Relaxed point defects in Tl12Ru12O41 (Imm2)

Each is one defect in a periodic cell, named by the atoms that it adds and removes. Nearby atoms may have rearranged, and its site needn't be the most stable one. Unless it was free, the lattice is the bulk crystal's, which may come from another functional.

One O vacancy (O81Ru24Tl24, net moment 7.6 μB), relaxed in r2SCAN:
129
Lattice="-3.63 10.8333 -5.1136 3.6237 10.8346 5.1208 14.5015 -0.0042 0.0042" pbc="T T T"
Tl -1.925 10.826 -3.89
Tl 1.921 10.828 -3.902
Tl 5.429 10.823 -3.849
Tl 9.071 10.83 -3.845
O -0.004 7.148 -3.051
O 7.249 7.132 -3.085
O 7.25 14.523 -3.068
O -0.005 14.492 -3.027
O 2.159 5.731 -2.553
O 5.084 5.71 -2.566
O 9.419 5.723 -2.566
O 12.337 5.712 -2.555
O 4.924 8.5 -2.576
O 9.571 8.503 -2.568
O 4.921 13.148 -2.579
O 9.582 13.151 -2.572
O 5.069 15.924 -2.556
O 9.438 15.928 -2.572
O 12.313 15.913 -2.562
O 2.17 8.56 -2.525
O 12.324 8.557 -2.52
O 0.002 10.827 -2.522
O 2.175 13.091 -2.528
O 12.326 13.083 -2.519
O 2.167 15.907 -2.546
O 3.621 10.826 -1.862
O 10.866 10.824 -1.852
Tl 7.248 9.124 -1.384
Tl 7.25 12.525 -1.388
Tl 0.003 5.404 -1.311
Ru 3.624 5.41 -1.277
Tl 7.246 5.43 -1.317
Ru 10.878 5.409 -1.28
Ru 3.609 9.003 -1.283
Ru 10.88 8.999 -1.274
Tl -0.005 9.05 -1.28
Tl -0.004 12.616 -1.294
Ru 3.613 12.651 -1.283
Ru 10.888 12.653 -1.27
Tl 0.012 16.247 -1.293
Ru 3.613 16.238 -1.288
Tl 7.23 16.22 -1.292
Ru 10.876 16.241 -1.289
O 3.607 7.217 -0.505
O 10.906 7.21 -0.497
O 3.61 14.44 -0.486
O 10.906 14.448 -0.478
O 2.268 2.297 -0.023
O 4.997 2.302 -0.038
O 9.501 2.296 -0.033
O 12.237 2.305 -0.027
O 2.195 5.094 0.031
O 5.037 5.084 0.032
O 9.441 5.084 0.016
O 12.327 5.089 0.02
O -0.005 7.226 -0.021
O 7.236 7.163 0.022
O 2.134 9.349 -0.022
O 9.478 9.347 0.04
O 5.064 9.36 -0.002
O 12.379 9.355 -0.021
O 2.118 12.31 -0.029
O 5.022 12.286 0.019
O 9.438 12.312 0.007
O 12.359 12.296 -0.019
O -0.016 14.419 -0.016
O 7.228 14.464 0.009
O 2.16 16.549 0.029
O 5.056 16.556 0.031
O 9.42 16.55 0.019
O 12.349 16.562 0.013
O 4.979 19.348 -0.025
O 9.504 19.346 -0.027
O 2.25 19.355 -0.025
O 12.242 19.356 -0.027
O 7.24 3.68 0.52
O 14.511 3.676 0.502
O 14.5 10.829 0.493
O 7.234 17.984 0.528
O 14.51 17.987 0.532
O 7.254 10.829 0.667
Ru 1.82 3.638 1.276
Ru 5.428 3.639 1.277
Ru 9.053 3.646 1.267
Ru 12.697 3.64 1.268
Tl 1.824 7.241 1.269
Tl 12.682 7.231 1.289
Tl 5.446 7.275 1.277
Tl 9.051 7.265 1.293
Ru 1.803 10.835 1.265
Ru 5.435 10.837 1.273
Ru 9.063 10.825 1.279
Ru 12.69 10.825 1.272
Tl 1.819 14.412 1.281
Tl 5.443 14.432 1.279
Tl 9.049 14.386 1.29
Tl 12.676 14.455 1.286
Ru 1.815 18.021 1.283
Ru 5.428 18.019 1.283
Ru 9.054 18.007 1.273
Ru 12.695 18.017 1.273
O 3.612 10.815 1.853
O 10.877 10.842 1.866
O 3.646 7.188 2.513
O 10.874 7.158 2.541
O 8.671 9.356 2.526
O 13.057 9.371 2.526
O 15.898 9.387 2.508
O 5.826 12.276 2.534
O 13.096 12.251 2.522
O 15.936 12.287 2.525
O 3.649 14.449 2.527
O 5.788 9.375 2.55
O 8.709 12.297 2.554
O 10.88 14.472 2.552
O 14.507 7.216 3.034
O 7.233 14.444 3.036
O 14.48 14.437 3.021
O 7.24 7.212 3.051
Ru 7.253 9.011 3.838
Ru 14.508 9.005 3.829
Ru 7.246 12.645 3.837
Ru 14.49 12.649 3.828
Tl 3.627 9.114 3.92
Tl 10.88 9.104 3.922
Tl 3.622 12.533 3.92
Tl 10.874 12.554 3.934
O 7.257 10.825 4.435
O 14.502 10.825 4.425
